Relaxed structures: C2/c Cu6Sn5(100) on Pm-3m YPt3(110)

1 cell of Cu6Sn5(100) on 3 of YPt3(110), with [010] along [1-11]; the film is strained by +1.9% and −2.1% in the plane and +0.3% along its normal. The learned potential PET-MAD placed the film on the substrate, for up to three pairs of terminations. DFT then relaxed up to 6 Å on each side of the interface, with the rest of the substrate held and the rest of the film rigid, and the same atoms of each slab alone.

The interface (36 Cu, 36 Pt, 30 Sn and 12 Y atoms), relaxed in r2SCAN+rVV10:
114
Lattice="4.0882 5.7816 0 -8.1764 5.7816 0 0 0 40.32" pbc="T T F"
Y -0.006 0.004 6.779
Y -4.094 5.785 6.779
Y -0.006 5.785 6.779
Pt 0.001 2.889 6.996
Pt -4.087 8.671 6.996
Pt 0.001 8.671 6.996
Pt -6.133 4.36 8.135
Pt -2.045 4.36 8.135
Pt 2.043 4.36 8.135
Pt -6.134 7.205 8.136
Pt -2.046 7.205 8.136
Pt 2.042 7.205 8.136
Pt 0 0.004 9.618
Pt -4.088 5.786 9.618
Pt 0 5.786 9.618
Y -4.09 2.893 9.727
Y -0.002 2.893 9.727
Y -4.09 8.675 9.727
Pt -6.133 4.347 11.14
Pt -2.045 4.347 11.14
Pt 2.043 4.347 11.14
Pt -6.132 7.217 11.139
Pt -2.044 7.217 11.139
Pt 2.044 7.217 11.139
Y -4.099 5.787 12.524
Y 0.022 5.779 12.549
Y -0.008 0.008 12.554
Pt -0.012 2.909 12.632
Pt -4.068 8.659 12.598
Pt -0.013 8.661 12.679
Pt -2.097 4.336 14.032
Pt 2.091 4.301 14.029
Pt -6.173 7.258 14.014
Pt -2.049 10.094 14.022
Pt -2.039 1.511 14.066
Pt -1.979 7.162 14.093
Pt -0.021 0.048 15.436
Pt -4.258 5.783 15.364
Pt 0.189 5.822 15.395
Y -3.975 8.629 15.434
Y -0.087 2.955 15.551
Y -4.119 2.919 15.699
Pt -2.017 5.362 16.58
Pt 2.124 4.336 16.825
Pt -6.255 4.591 16.949
Pt -6.111 7.26 16.858
Pt 1.97 7.048 17.037
Pt -2.057 7.729 17.785
Cu -4.062 5.983 18.016
Cu 0.062 0.314 18.062
Sn -1.905 3.512 18.373
Cu 0.722 2.927 18.468
Sn -4.473 8.694 18.538
Sn 1.69 5.433 19.226
Cu 0.218 7.652 19.233
Sn -5.291 4.08 19.305
Sn -2.033 6.138 20.052
Sn 0.718 1.327 20.419
Cu -0.361 3.88 20.492
Cu -4.639 6.454 20.489
Sn -2.262 2.362 21.543
Cu 3.04 5.548 21.532
Cu 0.263 6.101 21.469
Cu -1.025 8.392 21.496
Sn -3.985 8.834 21.477
Cu -6.412 4.992 21.577
Cu -5.727 7.213 22.642
Sn 1.28 3.862 22.665
Cu -1.434 4.613 22.654
Sn -4.071 4.883 22.72
Cu 1.947 6.365 23.606
Cu -2.166 9.218 23.61
Sn -7.693 5.799 23.823
Sn -0.752 6.934 23.823
Sn -1.13 2.86 24.63
Sn -3.984 7.507 24.629
Cu 1.496 2.295 24.844
Cu -2.57 5.22 24.843
Sn -4.738 3.769 25.783
Sn 2.15 4.82 25.78
Cu 0.984 7.228 25.83
Cu -3.306 9.84 25.83
Cu 0.359 3.125 26.938
Cu -2.359 3.62 26.936
Sn -0.88 5.719 26.937
Cu -3.729 6.014 26.938
Sn -6.584 6.313 26.939
Cu -5.103 8.411 26.941
Cu -0.065 7.97 28.049
Cu -4.357 10.584 28.047
Sn -1.43 1.432 28.1
Sn -2.723 8.261 28.098
Cu -0.784 3.895 29.018
Cu -4.838 6.837 29.018
Sn 1.848 3.411 29.265
Sn -3.505 4.514 29.265
Sn -6.651 5.14 29.983
Sn 0.209 6.17 29.983
Cu 2.886 5.663 30.257
Cu -1.196 8.563 30.258
Cu -1.783 4.778 31.169
Cu -5.999 7.48 31.168
Sn -0.71 2.392 31.298
Sn -3.394 7.264 31.302
Cu -7.726 5.996 32.267
Cu 1.562 6.39 32.28
Cu -0.955 6.897 32.27
Cu -2.317 9.571 32.28
Sn -3.685 3.252 32.481
Sn -5.202 9.787 32.483
Cu 1.066 2.463 33.241
Cu -2.87 5.567 33.248
Sn -0.269 4.707 33.572
Sn -5.43 6.08 33.569

The strained slab of C2/c Cu6Sn5(100) alone (36 Cu and 30 Sn atoms), relaxed in r2SCAN+rVV10:
66
Lattice="4.0882 5.7816 0 -8.1764 5.7816 0 0 0 28.8" pbc="T T F"
Sn -1.773 3.46 6.771
Sn -4.734 7.947 6.774
Cu 0.966 3.231 6.951
Cu -3.604 5.438 6.952
Sn 1.611 5.67 7.468
Sn -1.6 9.8 7.47
Cu 0.186 7.848 7.915
Cu -4.128 10.42 7.916
Sn 0.843 1.364 8.674
Sn -1.884 6.18 8.674
Cu -0.259 3.899 8.99
Cu -4.64 6.374 8.991
Sn -2.232 2.457 9.932
Cu 3.002 5.655 9.917
Cu -1.121 8.495 9.918
Sn -3.938 8.715 9.935
Cu -6.488 5.017 9.998
Cu 0.405 6.094 9.995
Sn 1.322 3.867 11.118
Cu -1.421 4.672 11.104
Sn -4.082 4.894 11.119
Cu -5.759 7.214 11.101
Cu 1.939 6.397 12.04
Cu -2.174 9.25 12.044
Sn -7.701 5.832 12.257
Sn -0.76 6.967 12.257
Sn -1.137 2.892 13.064
Sn -3.992 7.54 13.063
Cu 1.488 2.328 13.279
Cu -2.578 5.253 13.277
Sn -4.746 3.802 14.217
Sn 2.142 4.853 14.214
Cu 0.976 7.26 14.264
Cu -3.314 9.873 14.264
Cu 0.351 3.158 15.372
Cu -2.367 3.652 15.371
Sn -0.888 5.752 15.371
Cu -3.737 6.047 15.373
Sn -6.592 6.346 15.373
Cu -5.111 8.444 15.375
Sn -1.438 1.465 16.534
Cu -0.073 8.003 16.483
Sn -2.731 8.294 16.532
Cu -4.365 10.617 16.481
Cu -0.792 3.928 17.452
Cu -4.846 6.87 17.453
Sn 1.841 3.444 17.7
Sn -3.513 4.547 17.699
Sn -6.659 5.173 18.417
Sn 0.202 6.203 18.418
Cu 2.878 5.696 18.691
Cu -1.204 8.596 18.693
Cu -1.791 4.811 19.603
Cu -6.007 7.513 19.603
Sn -0.718 2.425 19.732
Sn -3.402 7.296 19.736
Cu -7.734 6.029 20.701
Cu 1.554 6.423 20.714
Cu -0.963 6.93 20.704
Cu -2.325 9.604 20.715
Sn -3.693 3.285 20.915
Sn -5.21 9.82 20.917
Cu 1.058 2.496 21.675
Cu -2.878 5.6 21.682
Sn -0.277 4.739 22.006
Sn -5.438 6.113 22.003

The interface (36 Cu, 36 Pt, 30 Sn and 12 Y atoms), relaxed in r2SCAN+rVV10:
114
Lattice="4.0882 5.7816 0 -8.1764 5.7816 0 0 0 40.32" pbc="T T F"
Y -0.006 0.004 6.85
Y -4.094 5.785 6.85
Y -0.006 5.785 6.85
Pt 0.001 2.889 7.068
Pt -4.087 8.671 7.068
Pt 0.001 8.671 7.068
Pt -6.133 4.36 8.207
Pt -2.045 4.36 8.207
Pt 2.043 4.36 8.207
Pt -6.134 7.205 8.207
Pt -2.046 7.205 8.207
Pt 2.042 7.205 8.207
Pt 0 0.004 9.69
Pt -4.088 5.786 9.69
Pt 0 5.786 9.69
Y -4.09 2.893 9.799
Y -0.002 2.893 9.799
Y -4.09 8.675 9.799
Pt -6.133 4.347 11.212
Pt -2.045 4.347 11.212
Pt 2.043 4.347 11.212
Pt -6.132 7.217 11.211
Pt -2.044 7.217 11.211
Pt 2.044 7.217 11.211
Y -8.162 5.784 12.643
Y -4.095 5.776 12.646
Y 0.002 5.79 12.625
Pt -4.084 2.899 12.671
Pt 0.009 2.889 12.671
Pt -4.09 8.673 12.691
Pt -2.027 1.447 14.107
Pt -2.032 4.331 14.092
Pt 2.06 4.336 14.072
Pt -6.112 7.218 14.124
Pt -2.06 7.25 14.063
Pt -2.058 10.098 14.132
Y -4.064 2.902 15.533
Y 0.042 2.873 15.52
Pt -8.134 5.775 15.545
Pt -4.115 5.796 15.54
Pt 0.011 5.811 15.478
Y -4.142 8.672 15.625
Pt 2.032 4.581 16.832
Pt -2.026 7.146 16.802
Pt -2.041 4.468 16.898
Pt -1.943 1.498 16.997
Pt -6.073 4.433 16.981
Pt -6.205 7.126 17.072
Cu -0.02 7.498 18.31
Sn 0.025 4.117 18.487
Sn -3.964 4.412 18.795
Sn -2.97 8.528 18.785
Cu -5.528 8.86 18.755
Cu -1.797 5.923 19.045
Sn 3.128 5.659 19.075
Cu -6.371 5.452 19.338
Cu -2.032 2.416 19.429
Cu 0.629 1.831 19.522
Cu 1.467 4.071 20.738
Sn 0.221 6.475 20.743
Sn -5.171 7.346 20.8
Cu -2.449 7.202 20.932
Cu -3.302 3.197 21.502
Cu -7.441 6.037 21.58
Sn -1.825 9.61 21.694
Sn -0.639 2.612 21.776
Sn -2.229 5.351 22.662
Sn -5.023 10.085 22.675
Cu 0.419 4.846 22.888
Cu -3.675 7.8 22.934
Cu -0.33 0.84 23.828
Cu -4.216 4.009 23.828
Sn -5.85 6.332 23.781
Sn 1.038 7.384 23.778
Sn 0.48 3.095 24.938
Cu 1.962 5.192 24.939
Cu -0.753 5.688 24.936
Cu -3.47 6.183 24.935
Sn -1.992 8.282 24.936
Cu -4.841 8.578 24.937
Cu -1.381 1.584 26.045
Cu -5.265 4.752 26.047
Sn -2.542 3.995 26.098
Sn -3.835 10.825 26.096
Cu 2.174 3.59 27.034
Cu -1.89 6.518 27.03
Sn 0.735 5.953 27.247
Sn -4.588 7.088 27.247
Sn 0.356 1.879 28.053
Sn -0.878 8.795 28.053
Cu -2.341 2.449 28.268
Cu -6.407 5.374 28.266
Cu 0.997 4.182 29.198
Sn -1.751 4.982 29.221
Cu -2.839 7.43 29.198
Sn -4.507 9.756 29.223
Cu -0.826 2.741 30.315
Cu -2.082 9.624 30.312
Cu -3.475 3.194 30.369
Sn -4.645 5.929 30.419
Cu -7.486 6.192 30.369
Sn 1.811 6.385 30.42
Cu -0.139 4.919 31.349
Cu -3.908 8.252 31.347
Sn 1.486 2.692 31.641
Sn -1.267 7.466 31.645
Cu -0.581 1.059 32.401
Cu -4.509 4.179 32.401
Sn -2.059 3.213 32.776
Sn -2.945 10.632 32.772
Cu -1.278 5.614 33.412
Cu -4.945 9.095 33.407
Sn 1.481 5.379 33.497
Sn -3.806 6.577 33.499

The strained slab of C2/c Cu6Sn5(100) alone (36 Cu and 30 Sn atoms), relaxed in r2SCAN+rVV10:
66
Lattice="4.0882 5.7816 0 -8.1764 5.7816 0 0 0 28.8" pbc="T T F"
Sn 0.001 4.177 6.784
Sn -3.1 8.464 6.785
Cu -1.428 6.353 7.156
Cu -5.628 9.086 7.156
Sn -3.417 4.893 7.78
Sn 3.261 5.666 7.78
Cu 0.585 1.982 8.101
Cu -1.932 2.474 8.11
Cu -6.228 5.073 8.111
Cu -0.837 8.646 8.102
Sn 0.321 6.482 9.105
Sn -5.167 7.394 9.105
Cu 1.431 4.093 9.224
Cu -2.545 7.144 9.224
Cu -3.275 3.23 10.095
Cu -7.388 6.087 10.096
Sn -0.581 2.689 10.411
Sn -1.891 9.509 10.412
Sn -2.209 5.447 11.125
Sn -5.035 10.125 11.126
Cu 0.428 4.974 11.364
Cu -3.711 7.796 11.362
Cu -0.294 0.885 12.329
Cu -4.18 4.054 12.329
Sn -5.813 6.377 12.282
Sn 1.075 7.428 12.279
Sn 0.517 3.14 13.439
Cu 1.998 5.237 13.44
Cu -0.717 5.733 13.437
Cu -3.434 6.228 13.436
Sn -1.955 8.327 13.437
Cu -4.805 8.623 13.438
Cu -1.345 1.629 14.546
Cu -5.228 4.797 14.548
Sn -2.506 4.04 14.599
Sn -3.799 10.869 14.597
Cu 2.21 3.635 15.534
Cu -1.854 6.563 15.531
Sn 0.771 5.998 15.748
Sn -4.552 7.133 15.748
Sn 0.393 1.924 16.554
Sn -0.842 8.84 16.554
Cu -2.304 2.494 16.769
Cu -6.37 5.419 16.767
Cu 1.034 4.227 17.699
Sn -1.714 5.027 17.722
Cu -2.803 7.475 17.699
Sn -4.471 9.801 17.724
Cu -0.789 2.786 18.816
Cu -2.046 9.669 18.813
Cu -3.439 3.239 18.87
Sn -4.609 5.974 18.92
Cu -7.45 6.237 18.87
Sn 1.847 6.429 18.921
Cu -0.103 4.964 19.85
Cu -3.872 8.297 19.848
Sn 1.523 2.737 20.142
Sn -1.231 7.51 20.146
Cu -0.545 1.104 20.902
Cu -4.473 4.224 20.902
Sn -2.022 3.257 21.277
Sn -2.909 10.676 21.273
Cu -1.241 5.658 21.913
Cu -4.908 9.139 21.908
Sn 1.517 5.423 21.998
Sn -3.77 6.622 22

The interface (36 Cu, 36 Pt, 30 Sn and 12 Y atoms), relaxed in r2SCAN+rVV10:
114
Lattice="4.0882 5.7816 0 -8.1764 5.7816 0 0 0 40.32" pbc="T T F"
Y -0.006 0.004 6.741
Y -4.094 5.785 6.741
Y -0.006 5.785 6.741
Pt 0.001 2.889 6.958
Pt -4.087 8.671 6.958
Pt 0.001 8.671 6.958
Pt -6.133 4.36 8.098
Pt -2.045 4.36 8.098
Pt 2.043 4.36 8.098
Pt -6.134 7.205 8.098
Pt -2.046 7.205 8.098
Pt 2.042 7.205 8.098
Pt 0 0.004 9.581
Pt -4.088 5.786 9.581
Pt 0 5.786 9.581
Y -4.09 2.893 9.689
Y -0.002 2.893 9.689
Y -4.09 8.675 9.689
Pt -6.133 4.347 11.102
Pt -2.045 4.347 11.102
Pt 2.043 4.347 11.102
Pt -6.132 7.217 11.101
Pt -2.044 7.217 11.101
Pt 2.044 7.217 11.101
Y -8.17 5.779 12.519
Y -4.092 5.779 12.515
Y -0.003 5.787 12.512
Pt -4.088 2.892 12.598
Pt -0.016 2.888 12.569
Pt -4.074 8.661 12.576
Pt 2.053 4.319 13.924
Pt -2.054 1.453 14.021
Pt -6.114 4.324 14.038
Pt -2.061 4.333 13.995
Pt -6.141 7.232 13.984
Pt -2.028 7.244 13.987
Y -0.02 2.939 15.445
Pt -8.169 5.779 15.363
Pt -4.095 5.76 15.397
Pt -0.004 5.837 15.398
Y -4.087 8.633 15.474
Y -4.065 2.902 15.558
Pt 2.146 4.455 16.631
Pt -1.986 4.415 16.843
Pt -6.321 7.108 16.805
Pt -2.08 7.164 16.797
Pt 2.089 7.16 16.927
Pt -2.066 10.13 16.939
Sn 0.369 5.331 18.245
Sn -4.372 6.174 18.176
Cu 2.111 3.066 18.621
Sn -0.122 1.6 18.804
Cu -2.053 5.799 18.934
Sn -1.483 8.541 19.039
Cu 1.14 7.786 19.24
Cu -6.689 5.252 19.343
Sn -4.359 9.429 20.443
Cu -5.937 7.335 20.546
Cu 0.91 3.811 20.592
Sn -1.749 3.914 20.561
Cu -3.206 7.004 20.623
Cu -0.469 6.323 20.664
Cu -3.897 2.781 21.512
Sn -4.981 5.173 21.63
Cu -7.73 5.888 21.571
Sn 1.908 6.162 21.646
Cu -0.247 4.688 22.649
Cu -4.341 7.687 22.65
Sn 1.156 2.375 22.861
Sn -1.688 7.09 22.862
Sn -2.091 3.014 23.602
Sn -3.325 9.929 23.602
Cu -0.678 0.727 23.815
Cu -4.788 3.583 23.817
Sn 1.243 5.057 24.756
Cu -1.414 5.346 24.803
Sn -4.134 6.109 24.753
Cu -5.3 8.516 24.803
Cu -1.837 1.521 25.911
Cu -3.21 3.917 25.914
Cu -5.926 4.413 25.91
Sn -7.164 7.007 25.91
Sn -0.604 7.601 25.912
Cu -4.554 10.69 25.909
Cu 1.827 3.477 27.022
Cu -2.465 6.091 27.02
Sn -0.831 3.768 27.071
Sn -3.626 8.502 27.073
Cu -2.998 2.315 28.008
Cu -7.062 5.243 28.005
Sn -4.437 4.678 28.221
Sn 2.504 5.813 28.221
Sn -0.697 6.398 28.995
Sn -6.054 7.494 28.995
Cu 0.74 4.111 29.213
Cu -3.417 6.903 29.213
Cu 0.126 0.292 30.228
Sn -1.479 2.737 30.185
Cu -4.112 2.971 30.225
Sn -2.859 9.455 30.186
Cu 0.938 2.497 31.208
Cu -0.392 4.995 31.244
Cu -1.831 7.256 31.208
Cu -4.629 7.671 31.245
Sn 2.322 4.696 31.578
Sn -3.441 5.216 31.577
Cu -0.883 1.266 32.361
Cu -1.274 9.385 32.362
Sn -6.526 5.947 32.637
Sn 0.602 7.364 32.633
Cu -1.499 5.842 33.272
Cu -5.795 8.438 33.273
Sn -0.103 3.599 33.588
Sn -3.213 7.879 33.59

The strained slab of C2/c Cu6Sn5(100) alone (36 Cu and 30 Sn atoms), relaxed in r2SCAN+rVV10:
66
Lattice="4.0882 5.7816 0 -8.1764 5.7816 0 0 0 28.8" pbc="T T F"
Sn 0.456 5.184 6.728
Sn -4.535 6.799 6.727
Cu 1.872 2.991 7.059
Cu -1.997 6.191 7.06
Sn -0.217 1.474 7.622
Sn -1.263 8.668 7.619
Cu -6.507 5.227 7.986
Cu 1.28 7.564 7.987
Sn -1.962 4.163 8.748
Sn -4.38 9.416 8.745
Cu 0.788 3.832 9.091
Cu -0.556 6.354 9.122
Cu -3.152 6.935 9.09
Cu -5.977 7.36 9.123
Cu -3.859 2.786 10.08
Cu -7.801 5.88 10.082
Sn -4.943 5.182 10.161
Sn 1.842 6.104 10.162
Cu -0.361 4.708 11.101
Cu -4.361 7.725 11.1
Sn -1.729 7.118 11.349
Sn 1.089 2.431 11.35
Sn -2.119 3.023 12.09
Sn -3.353 9.939 12.09
Cu -0.705 0.736 12.303
Cu -4.816 3.593 12.305
Sn 1.215 5.066 13.244
Sn -4.162 6.118 13.241
Cu -1.442 5.356 13.291
Cu -5.328 8.525 13.291
Cu -1.865 1.53 14.399
Cu -3.238 3.927 14.402
Cu -5.953 4.422 14.398
Sn -7.191 7.016 14.398
Sn -0.631 7.611 14.4
Cu -4.582 10.699 14.397
Cu 1.8 3.486 15.51
Cu -2.493 6.1 15.508
Sn -0.859 3.777 15.559
Sn -3.654 8.511 15.561
Cu -3.026 2.324 16.496
Cu -7.09 5.253 16.492
Sn -4.465 4.687 16.709
Sn 2.476 5.822 16.709
Sn -0.725 6.408 17.483
Sn -6.081 7.503 17.483
Cu 0.712 4.121 17.701
Cu -3.445 6.912 17.701
Cu 0.099 0.301 18.716
Sn -1.507 2.746 18.673
Cu -4.139 2.98 18.713
Sn -2.886 9.464 18.674
Cu 0.91 2.506 19.696
Cu -0.419 5.004 19.732
Cu -1.859 7.266 19.696
Cu -4.656 7.681 19.733
Sn 2.294 4.705 20.066
Sn -3.469 5.225 20.065
Cu -0.911 1.275 20.849
Cu -1.301 9.394 20.85
Sn -6.553 5.956 21.125
Sn 0.575 7.374 21.121
Cu -1.526 5.851 21.76
Cu -5.823 8.447 21.761
Sn -0.131 3.608 22.076
Sn -3.241 7.888 22.078
